Relaxed structures from a DFT study of interstitial H near the interface of amorphous HfO2 on amorphous InGaZnO4

They can include metastable forms and reference structures, such as a clean host or a free molecule. Learned potentials proposed many of the starting structures, and made any amorphous part.

A periodic cell (Ga20HHf40In20O160Zn20, charge -1), relaxed in r2SCAN:
261
Lattice="11 0 0 0 11 0 0 0 26.3517" pbc="T T T"
O 7.885 1.056 0.054
O 6.064 8.402 0.111
In 1.736 9.318 0.237
O 4.384 5.719 0.445
O 5.199 0.085 0.454
Ga 0.875 4.352 0.717
O 3.446 8.268 0.677
In 9.54 2.171 0.9
O 10.384 5.608 0.889
Zn 5.255 2.026 0.998
O 0.214 7.973 1.121
O 7.642 9.787 1.532
Zn 6.99 7.504 1.602
O 7.193 5.43 1.701
In 4.853 9.568 1.815
O 0.75 10.305 1.843
In 1.887 1.051 1.904
In 9.706 9.57 1.867
O 0.762 2.855 1.982
O 1.854 5.381 1.978
Zn 7.288 0.608 2.065
O 3.669 2.15 2.177
Ga 9.006 5.52 2.241
In 3.658 6.596 2.244
O 6.654 2.426 2.342
O 8.797 7.464 2.31
Ga 0.661 6.777 2.471
O 9.236 3.668 2.647
O 9.276 0.861 2.651
O 5.38 7.755 2.793
O 3.21 10.456 2.813
Zn 2.948 3.769 2.87
Zn 6.227 4.2 2.925
O 1.987 7.843 3.124
O 4.521 4.838 3.441
O 5.853 10.869 3.367
O 10.472 5.936 3.642
Ga 1.626 9.633 3.57
Zn 4.236 0.942 3.71
In 0.104 3.844 3.805
Zn 8.178 2.444 3.874
O 10.346 9.296 3.928
O 1.237 0.637 4.09
O 7.682 5.982 4.547
In 9.139 7.602 4.527
In 10.212 0.375 4.614
O 1.999 3.996 4.558
In 5.806 7.193 4.773
Ga 6.858 10.387 4.804
O 3.679 6.774 4.864
O 6.779 3.268 5.021
O 7.314 8.662 4.96
O 8.186 0.672 5.23
O 10.178 2.634 5.199
O 3.743 1.766 5.374
O 2.114 9.452 5.404
In 3.675 4.764 5.524
Ga 7.274 4.798 5.906
Ga 2.987 7.969 6.033
In 2.041 0.634 6.098
Zn 5.448 2.135 6.064
O 5.948 0.084 6.251
O 5.643 5.593 6.304
O 9.895 7.513 6.488
O 0.004 10.735 6.498
O 4.765 8.397 6.629
Zn 0.392 8.781 6.79
Ga 10.607 3.042 6.962
Ga 7.758 0.931 7.107
O 1.813 7.387 7.295
O 0.054 4.769 7.378
O 8.328 4.842 7.415
Ga 4.889 10.075 7.383
O 3.294 4.47 7.535
O 1.004 1.937 7.606
Ga 9.73 6.081 7.592
O 6.467 2.191 7.71
Zn 5.548 6.933 7.739
O 3.175 10.696 7.679
O 9.187 2.135 7.786
Zn 1.736 5.578 8.031
O 8.521 10.536 8.035
In 10.44 0.376 8.466
O 7.205 7.193 8.686
O 0.608 9.481 8.801
O 5.844 10.287 8.885
In 7.771 3.417 9
Zn 2.019 2.235 9.208
Ga 4.207 4.486 9.225
O 4.503 6.373 9.248
In 7.585 9.127 9.226
Ga 2.39 10.002 9.24
O 10.245 6.676 9.317
Zn 5.486 1.266 9.368
O 3.927 2.668 9.545
O 3.605 8.818 9.934
O 6.087 4.419 10.045
O 2.294 5.408 10.013
Ga 10.899 8.325 10.069
O 2.063 0.466 10.214
O 7.12 1.878 10.296
O 10.108 0.91 10.424
O 9.139 3.936 10.514
Ga 3.104 7.08 10.506
In 6.317 6.525 10.569
O 9.274 9.026 10.598
Ga 9.624 5.683 10.758
O 4.826 0.44 10.999
O 1.356 2.74 10.989
O 1.369 7.892 11.096
O 6.482 8.701 11.069
Ga 4.862 9.663 11.098
In 8.33 0.641 11.364
Zn 0.695 0.679 11.596
In 3.538 1.934 11.64
Ga 1.632 4.441 11.576
O 8.182 6.409 11.623
Zn 6.403 3.114 11.829
O 4.502 6.773 11.844
O 10.976 5.257 11.931
O 3.373 4.092 12.123
H 5.156 2.337 12.541
In 9.778 3.253 12.465
In 8.564 8.438 12.533
O 0.29 9.987 12.578
O 4.223 9.392 12.828
O 7.91 2.171 12.901
Ga 4.417 5.297 12.915
Ga 1.029 8.35 12.972
O 8.063 10.499 13.03
O 10.721 1.586 13.224
O 6.16 4.64 13.209
O 2.579 1.023 13.279
O 10.365 7.513 13.381
O 1.983 6.734 13.485
O 1.11 3.935 13.636
Zn 5.539 8.296 13.559
Zn 7.744 5.806 13.706
O 7.227 7.645 13.866
Zn 10.228 10.732 13.937
O 9.351 4.63 14.012
Hf 0.211 5.744 14.141
Zn 3.231 10.359 14.136
Hf 1.395 2.143 14.449
Hf 7.411 1.007 14.633
O 4.217 5.556 14.756
O 1.833 8.894 14.766
O 5.671 2.306 15.128
Hf 2.969 7.17 15.289
Hf 5.665 4.291 15.396
O 4.705 8.236 15.371
O 8.947 10.907 15.398
O 0.649 0.335 15.527
O 8.428 2.387 15.73
O 7.33 5.258 15.747
O 6.075 10.855 15.724
O 2.86 2.629 15.839
O 1.637 5.681 15.852
O 10.188 6.039 15.934
O 0.088 2.808 15.96
O 3.338 10.768 16.051
Hf 9.177 4.296 16.213
Hf 4.508 1.297 16.526
Hf 9.991 1.175 16.577
Hf 1.3 9.767 16.713
Hf 5.839 9.078 16.797
O 7.51 8.073 16.933
O 10.799 8.284 17.14
O 2.394 7.878 17.162
O 5.364 4.32 17.348
Hf 1.752 3.371 17.471
Hf 0.592 6.436 17.458
O 10.878 4.362 17.667
O 10.469 10.624 17.834
O 5.092 7.434 17.938
O 5.842 1.491 18.047
O 8.306 4.616 17.994
Hf 6.739 6.119 18.128
Hf 9.034 8.77 18.142
O 9.324 1.995 18.314
O 3.463 2.303 18.264
O 2.251 10.291 18.355
O 5.089 9.95 18.541
O 2.108 5.159 18.565
O 7.943 10.415 18.566
O 1.023 2.008 18.675
Hf 3.536 8.519 19.016
Hf 5.211 3.243 19.147
O 8.123 7.189 19.192
Hf 9.824 3.793 19.313
O 10.588 6.145 19.335
Hf 9.661 0.437 19.648
Hf 2.551 0.863 19.682
O 5.843 5.31 19.704
O 1.659 7.788 19.702
Hf 6.301 0.276 19.751
O 9.972 8.948 19.984
O 6.834 2.518 20.167
O 4.548 1.287 20.38
Hf 1.384 5.776 20.38
O 0.504 0.186 20.618
O 8.642 4.793 20.565
O 2.983 9.94 20.625
O 0.424 4.047 20.739
O 4.258 7.613 20.666
O 9.681 2.218 20.775
O 4.158 3.846 20.791
O 8.1 0.186 20.931
Hf 9.257 6.71 20.914
Hf 0.791 9.138 21.047
O 2.265 2.009 21.393
O 5.979 9.935 21.452
Hf 4.679 5.734 21.585
Hf 7.53 3.547 21.736
O 0.16 7.036 21.763
Hf 0.375 2.25 21.877
O 7.894 7.839 21.859
O 2.553 5.944 21.992
Hf 4.12 2.344 22.32
O 6.515 5.212 22.289
Hf 4.178 9.231 22.256
Hf 7.892 9.789 22.394
O 2.078 8.698 22.613
O 10.071 9.559 22.574
O 4.023 0.231 22.842
O 6.156 2.426 22.878
O 8.96 5.669 22.882
O 5.091 7.392 23.096
O 4.153 4.296 23.214
O 8.706 2.912 23.263
O 0.607 0.822 23.454
O 0.401 3.405 23.527
Hf 1.53 6.97 23.456
Hf 7.248 6.733 23.567
O 8.516 0.129 24.01
O 7.258 8.771 24.119
O 3.26 2.128 24.298
Hf 9.687 4.431 24.353
Hf 10.396 10.425 24.376
O 3.962 9.27 24.517
O 6.123 0.312 24.557
Hf 7.308 2.001 24.579
O 0.096 6.027 24.61
O 2.952 6.342 24.707
Hf 4.124 0.247 24.867
O 5.892 5.838 24.89
O 0.612 8.635 24.888
Hf 1.199 2.07 25.004
Hf 4.005 4.354 25.181
O 8.48 6.359 25.28
Hf 4.579 7.418 25.328
O 8.236 3.612 25.62
O 5.571 3.064 25.725
Hf 7.268 10.031 25.791
O 10.792 0.816 25.923
O 10.742 3.352 25.928
Hf 10.152 7.282 25.872
O 9.301 9.26 25.904
O 2.26 3.696 26.009
O 2.38 0.388 26.108
Zn 6.853 4.839 26.254

A periodic cell (Ga20HHf40In20O160Zn20, charge -1), relaxed in r2SCAN:
261
Lattice="11 0 0 0 11 0 0 0 26.3517" pbc="T T T"
O 7.857 1.05 0.065
O 6.042 8.396 0.116
In 1.718 9.311 0.237
O 4.368 5.712 0.447
O 5.168 0.085 0.461
Ga 0.862 4.343 0.722
O 3.43 8.266 0.676
In 9.517 2.172 0.897
O 10.365 5.599 0.896
Zn 5.232 2.024 1.007
O 0.199 7.965 1.12
O 7.607 9.784 1.539
Zn 6.967 7.507 1.614
O 7.169 5.43 1.708
In 4.829 9.572 1.825
O 0.735 10.297 1.842
In 1.866 1.046 1.911
In 9.682 9.58 1.86
O 0.738 2.849 1.987
O 1.834 5.371 1.986
Zn 7.268 0.609 2.078
O 3.646 2.151 2.191
Ga 8.983 5.516 2.246
In 3.632 6.599 2.232
O 8.781 7.464 2.302
O 6.622 2.431 2.362
Ga 0.638 6.769 2.471
O 9.265 0.839 2.626
O 9.208 3.662 2.658
O 5.349 7.758 2.798
O 3.185 10.45 2.834
Zn 2.935 3.77 2.895
Zn 6.19 4.215 2.937
O 1.968 7.834 3.119
O 5.826 10.874 3.383
O 4.489 4.868 3.462
O 10.445 5.933 3.643
Ga 1.591 9.62 3.573
Zn 4.211 0.943 3.723
In 0.087 3.846 3.805
Zn 8.126 2.468 3.884
O 10.323 9.304 3.921
O 1.205 0.637 4.086
O 7.645 6.011 4.536
In 9.111 7.617 4.52
In 10.174 0.385 4.599
O 1.979 3.999 4.578
In 5.767 7.228 4.786
Ga 6.821 10.406 4.831
O 3.643 6.809 4.913
O 6.73 3.309 5.033
O 7.29 8.684 4.958
O 8.142 0.722 5.199
O 10.167 2.636 5.2
O 3.718 1.754 5.39
O 2.033 9.433 5.42
In 3.639 4.805 5.551
Ga 7.237 4.843 5.903
In 1.99 0.646 6.087
Zn 5.403 2.168 6.099
Ga 2.962 7.999 6.094
O 5.937 0.107 6.297
O 5.62 5.646 6.333
O 9.913 7.522 6.462
O 10.953 10.762 6.495
O 4.736 8.472 6.642
Zn 0.37 8.814 6.778
Ga 10.604 3.052 6.955
Ga 7.731 0.978 7.086
O 0.07 4.773 7.367
O 8.324 4.908 7.391
O 1.8 7.422 7.376
Ga 4.833 10.143 7.422
O 0.981 1.938 7.608
O 3.262 4.479 7.561
Ga 9.762 6.1 7.572
O 6.462 2.238 7.711
O 3.091 10.707 7.664
O 9.167 2.172 7.78
Zn 5.548 7.02 7.75
O 8.461 10.543 7.961
Zn 1.726 5.603 8.09
In 10.361 0.381 8.458
O 7.187 7.339 8.691
O 0.574 9.519 8.829
In 7.766 3.508 8.946
O 5.652 10.386 9.001
Zn 2.016 2.282 9.162
Ga 4.192 4.538 9.241
O 4.447 6.467 9.223
Ga 2.356 10.002 9.234
O 10.296 6.631 9.305
In 7.557 9.251 9.338
Zn 5.525 1.359 9.473
O 3.929 2.673 9.541
O 6.058 4.549 9.941
O 3.589 8.896 9.993
O 2.376 5.366 10.091
Ga 10.919 8.284 10.064
O 2.131 0.471 10.26
O 10.098 0.944 10.421
O 7.096 2.133 10.356
O 9.112 3.961 10.531
In 6.307 6.59 10.54
Ga 3.13 7.123 10.529
H 7.27 10.636 10.511
O 9.316 8.918 10.638
Ga 9.642 5.695 10.779
O 1.331 2.743 10.959
O 1.389 7.858 11.09
Ga 4.877 9.806 11.092
O 6.372 8.638 11.159
O 5.022 0.631 11.304
In 8.29 0.682 11.374
Zn 0.638 0.603 11.56
In 3.376 1.82 11.557
Ga 1.7 4.399 11.632
O 8.174 6.384 11.631
Zn 6.687 3.327 11.781
O 0.011 5.23 11.924
O 4.486 6.703 11.875
O 3.491 3.893 12.135
In 9.862 3.219 12.421
In 8.579 8.432 12.57
O 0.37 9.977 12.618
O 4.167 9.379 12.777
O 7.941 2.153 12.935
Ga 4.417 5.214 12.905
Ga 1.07 8.325 12.974
O 8.25 10.505 13.148
O 10.793 1.569 13.221
O 6.158 4.527 13.16
O 2.684 1.023 13.349
O 10.403 7.489 13.386
Zn 5.497 8.205 13.405
O 2.02 6.698 13.478
O 1.207 3.927 13.592
Zn 7.768 5.779 13.686
O 7.203 7.607 13.851
Zn 10.233 10.72 13.942
O 9.4 4.59 13.984
Hf 0.231 5.72 14.128
Zn 3.275 10.312 14.157
Hf 1.449 2.127 14.454
Hf 7.499 0.943 14.675
O 4.242 5.493 14.736
O 1.85 8.846 14.787
O 5.701 2.255 15.09
Hf 2.993 7.128 15.29
O 4.722 8.189 15.298
Hf 5.674 4.23 15.405
O 9.027 10.884 15.513
O 0.722 0.335 15.563
O 8.495 2.36 15.749
O 7.351 5.191 15.66
O 6.128 10.828 15.741
O 2.915 2.619 15.845
O 0.146 2.825 15.937
O 1.655 5.637 15.857
O 10.206 6.024 15.915
O 3.411 10.705 16.069
Hf 9.192 4.279 16.191
Hf 4.541 1.266 16.518
Hf 10.076 1.182 16.626
Hf 5.82 9.038 16.749
Hf 1.31 9.728 16.718
O 7.509 8.074 16.931
O 10.803 8.267 17.145
O 2.404 7.843 17.164
O 5.396 4.286 17.347
Hf 1.772 3.365 17.457
Hf 0.595 6.412 17.451
O 10.879 4.342 17.666
O 5.078 7.399 17.907
O 10.485 10.604 17.881
O 8.303 4.633 17.963
O 5.847 1.467 18.05
Hf 9.036 8.775 18.138
Hf 6.733 6.113 18.156
O 9.329 1.997 18.336
O 3.469 2.292 18.272
O 2.27 10.261 18.351
O 5.111 9.907 18.534
O 1.027 1.955 18.602
O 2.109 5.148 18.567
O 7.961 10.416 18.602
Hf 3.542 8.498 19.01
Hf 5.21 3.218 19.155
O 8.107 7.195 19.195
Hf 9.81 3.808 19.314
O 10.582 6.124 19.331
Hf 9.638 0.443 19.666
Hf 2.546 0.847 19.669
O 5.829 5.302 19.71
O 1.657 7.775 19.701
Hf 6.293 0.242 19.754
O 9.965 8.887 19.999
O 6.834 2.512 20.17
O 4.546 1.269 20.378
Hf 1.379 5.766 20.379
O 0.489 0.176 20.618
O 8.618 4.804 20.554
O 2.977 9.927 20.623
O 0.426 4.026 20.72
O 4.254 7.595 20.664
O 9.662 2.23 20.795
O 4.155 3.829 20.794
Hf 9.252 6.724 20.909
O 8.084 0.184 20.957
Hf 0.786 9.124 21.041
O 2.257 1.995 21.377
O 5.966 9.915 21.454
Hf 4.668 5.718 21.593
Hf 7.535 3.536 21.74
O 0.156 7.021 21.765
Hf 0.369 2.242 21.879
O 7.879 7.829 21.868
O 2.542 5.93 21.995
Hf 4.112 2.329 22.319
O 6.505 5.196 22.294
Hf 4.165 9.219 22.256
Hf 7.878 9.779 22.409
O 2.064 8.686 22.613
O 10.049 9.551 22.579
O 4.011 0.219 22.842
O 6.146 2.418 22.877
O 8.951 5.653 22.879
O 5.076 7.379 23.098
O 4.14 4.283 23.217
O 8.689 2.903 23.284
O 0.594 0.813 23.455
O 0.389 3.4 23.525
Hf 1.516 6.958 23.457
Hf 7.237 6.717 23.566
O 8.496 0.116 24.025
O 7.241 8.756 24.131
O 3.242 2.115 24.294
Hf 9.67 4.426 24.363
Hf 10.38 10.418 24.379
O 3.946 9.26 24.516
O 6.103 0.303 24.563
Hf 7.285 1.996 24.589
O 0.083 6.021 24.617
O 2.94 6.332 24.709
Hf 4.104 0.237 24.869
O 5.879 5.829 24.893
O 0.592 8.629 24.889
Hf 1.184 2.062 25.006
Hf 3.99 4.347 25.183
O 8.469 6.339 25.279
Hf 4.568 7.412 25.326
O 8.224 3.601 25.641
O 5.554 3.056 25.73
Hf 7.247 10.024 25.798
O 10.771 0.813 25.922
O 10.731 3.347 25.928
Hf 10.135 7.276 25.878
O 9.283 9.255 25.915
O 2.248 3.685 26.014
O 2.36 0.383 26.11
Zn 6.84 4.835 26.261

A periodic cell (Ga20HHf40In20O160Zn20, net moment 1 μB), relaxed in r2SCAN:
261
Lattice="11 0 0 0 11 0 0 0 26.3517" pbc="T T T"
O 7.881 1.048 0.05
O 6.059 8.392 0.094
In 1.728 9.307 0.233
O 4.377 5.707 0.433
O 5.178 0.087 0.458
Ga 0.868 4.339 0.709
O 3.445 8.265 0.666
In 9.546 2.158 0.896
O 10.367 5.588 0.869
Zn 5.239 2.027 1.002
O 0.217 7.955 1.112
O 7.618 9.784 1.524
Zn 6.978 7.505 1.596
O 7.181 5.431 1.69
In 4.843 9.574 1.822
O 0.746 10.294 1.833
In 1.881 1.046 1.902
In 9.693 9.572 1.852
O 0.736 2.84 1.966
O 1.84 5.366 1.979
Zn 7.275 0.608 2.068
O 3.654 2.163 2.186
Ga 8.996 5.518 2.229
In 3.644 6.602 2.211
O 8.791 7.467 2.288
O 6.623 2.431 2.362
Ga 0.659 6.775 2.474
O 9.269 0.836 2.619
O 9.22 3.663 2.639
O 5.364 7.758 2.784
O 3.199 10.452 2.825
Zn 2.955 3.778 2.905
Zn 6.198 4.224 2.923
O 1.992 7.833 3.126
O 5.842 10.871 3.387
O 4.504 4.899 3.46
O 10.456 5.94 3.631
Ga 1.607 9.622 3.567
Zn 4.229 0.948 3.707
In 0.104 3.853 3.78
Zn 8.134 2.482 3.863
O 10.342 9.303 3.917
O 1.216 0.641 4.071
O 7.662 6.018 4.53
In 9.124 7.622 4.509
In 10.184 0.395 4.577
O 1.99 4.017 4.585
In 5.791 7.227 4.768
Ga 6.831 10.413 4.839
O 6.758 3.324 5.032
O 3.674 6.843 4.956
O 7.301 8.69 4.989
O 8.156 0.731 5.201
O 10.19 2.655 5.189
O 3.731 1.754 5.377
O 2.052 9.456 5.426
In 3.658 4.824 5.548
Ga 7.262 4.858 5.906
In 2.007 0.662 6.064
Zn 5.406 2.218 6.067
Ga 2.994 8.041 6.122
O 5.965 0.132 6.321
O 5.645 5.662 6.348
O 9.916 7.55 6.47
O 10.954 10.774 6.481
O 4.75 8.512 6.718
Zn 0.38 8.834 6.753
Ga 10.635 3.093 6.927
Ga 7.72 1.034 7.06
O 0.078 4.803 7.423
O 8.317 4.966 7.426
O 1.828 7.491 7.423
Ga 4.856 10.195 7.459
O 0.989 1.955 7.602
O 3.273 4.527 7.575
Ga 9.775 6.133 7.584
O 6.448 2.292 7.704
O 3.111 10.762 7.692
O 9.182 2.217 7.752
Zn 5.534 7.019 7.753
O 8.443 10.641 8.035
Zn 1.743 5.656 8.073
In 10.384 0.439 8.414
O 7.118 7.373 8.808
O 0.543 9.566 8.847
In 7.802 3.488 8.926
O 5.692 10.458 9.056
Zn 2.015 2.293 9.155
Ga 4.191 4.547 9.242
Ga 2.326 10.019 9.21
O 4.514 6.454 9.289
O 10.24 6.713 9.338
In 7.536 9.297 9.278
Zn 5.489 1.436 9.445
O 3.913 2.701 9.553
O 6.085 4.461 10.011
O 3.598 8.929 9.981
O 2.381 5.433 10.098
Ga 10.863 8.37 10.095
O 2.165 0.464 10.306
O 7.177 1.966 10.283
O 10.117 0.957 10.399
Ga 3.147 7.156 10.529
O 9.011 3.991 10.61
In 6.347 6.517 10.585
O 9.223 9.057 10.665
Ga 9.631 5.711 10.78
O 1.34 2.793 10.944
O 1.38 7.913 11.087
Ga 4.7 9.969 11.11
O 6.389 9.027 11.191
O 5.013 0.752 11.348
In 8.347 0.649 11.351
Zn 0.65 0.585 11.552
In 3.343 1.913 11.59
Ga 1.69 4.463 11.614
O 8.199 6.484 11.642
Zn 6.748 3.3 11.711
O 0 5.253 11.924
O 4.59 6.79 11.892
H 6.826 9.575 11.92
O 3.467 3.981 12.151
In 9.883 3.228 12.44
O 0.226 9.897 12.543
In 8.75 8.432 12.69
O 4.142 9.415 12.793
O 7.953 2.135 12.89
Ga 4.466 5.259 12.898
O 7.768 10.415 12.912
Ga 1.108 8.31 12.972
O 6.184 4.521 13.129
O 10.798 1.538 13.173
O 2.621 1.02 13.335
O 2.045 6.67 13.46
O 10.455 7.479 13.462
Zn 5.464 8.236 13.483
O 1.162 3.901 13.594
Zn 7.748 5.787 13.711
O 7.203 7.638 13.801
O 9.389 4.593 13.987
Zn 10.413 10.726 14.003
Hf 0.243 5.69 14.163
Zn 3.264 10.342 14.191
Hf 1.425 2.13 14.481
Hf 7.369 0.95 14.585
O 4.278 5.527 14.731
O 1.848 8.853 14.745
O 5.622 2.241 15.041
Hf 2.993 7.131 15.289
O 4.705 8.225 15.32
O 8.964 10.875 15.261
Hf 5.67 4.219 15.397
O 0.666 0.309 15.522
O 8.371 2.327 15.719
O 7.343 5.188 15.66
O 6.076 10.819 15.729
O 1.653 5.641 15.841
O 2.861 2.622 15.86
O 0.031 2.771 15.915
O 10.196 5.983 15.93
O 3.332 10.74 16.084
Hf 9.181 4.235 16.191
Hf 9.948 1.135 16.544
Hf 4.519 1.262 16.533
Hf 1.292 9.721 16.736
Hf 5.845 9.027 16.786
O 7.514 8.018 16.916
O 2.393 7.848 17.145
O 10.796 8.237 17.131
O 5.378 4.245 17.326
Hf 1.766 3.341 17.508
Hf 0.591 6.392 17.461
O 10.887 4.313 17.658
O 10.462 10.587 17.781
O 5.085 7.388 17.898
O 5.85 1.454 18.036
O 8.3 4.594 17.952
Hf 6.745 6.088 18.144
Hf 9.031 8.725 18.139
O 9.322 1.956 18.282
O 3.468 2.264 18.272
O 2.23 10.248 18.365
O 5.095 9.904 18.525
O 7.943 10.377 18.525
O 2.111 5.132 18.566
O 1.022 1.967 18.675
Hf 3.539 8.483 19.02
Hf 5.219 3.199 19.16
O 8.11 7.164 19.202
Hf 9.82 3.747 19.301
O 10.578 6.123 19.316
Hf 9.678 0.389 19.631
Hf 6.309 0.234 19.747
Hf 2.559 0.826 19.694
O 5.836 5.271 19.687
O 1.657 7.758 19.691
O 9.977 8.969 19.955
O 6.844 2.486 20.165
O 4.56 1.258 20.373
Hf 1.375 5.756 20.387
O 8.625 4.751 20.529
O 0.52 0.154 20.607
O 3.002 9.91 20.614
O 9.695 2.172 20.748
O 0.41 4.024 20.719
O 4.262 7.574 20.652
O 4.159 3.816 20.789
O 8.11 0.143 20.898
Hf 9.249 6.652 20.922
Hf 0.787 9.112 21.045
O 2.267 1.988 21.383
O 5.985 9.908 21.44
Hf 4.666 5.705 21.592
Hf 7.526 3.528 21.743
O 0.151 7.012 21.748
Hf 0.375 2.223 21.872
O 7.91 7.812 21.853
O 2.542 5.92 21.991
Hf 4.121 2.321 22.325
O 6.509 5.195 22.276
Hf 4.182 9.213 22.26
Hf 7.903 9.763 22.387
O 2.078 8.675 22.599
O 10.078 9.54 22.558
O 4.027 0.211 22.836
O 6.154 2.409 22.873
O 8.95 5.62 22.851
O 5.088 7.373 23.087
O 4.148 4.279 23.21
O 8.71 2.88 23.253
O 0.608 0.801 23.442
O 0.402 3.387 23.511
Hf 1.525 6.954 23.461
Hf 7.242 6.714 23.561
O 8.514 0.104 23.998
O 7.255 8.753 24.105
O 3.259 2.108 24.29
Hf 9.684 4.409 24.348
Hf 10.395 10.407 24.37
O 3.959 9.254 24.504
O 6.118 0.296 24.56
Hf 7.307 1.983 24.581
O 0.086 6.011 24.596
O 2.947 6.33 24.7
Hf 4.119 0.23 24.87
O 5.888 5.824 24.882
O 0.608 8.615 24.878
Hf 1.197 2.052 24.996
Hf 3.999 4.34 25.179
O 8.481 6.342 25.249
Hf 4.579 7.407 25.322
O 8.227 3.603 25.604
O 5.565 3.054 25.724
Hf 7.265 10.015 25.785
O 10.787 0.796 25.906
O 10.738 3.333 25.912
Hf 10.147 7.265 25.868
O 9.296 9.245 25.899
O 2.252 3.683 25.999
O 2.373 0.378 26.101
Zn 6.844 4.821 26.25
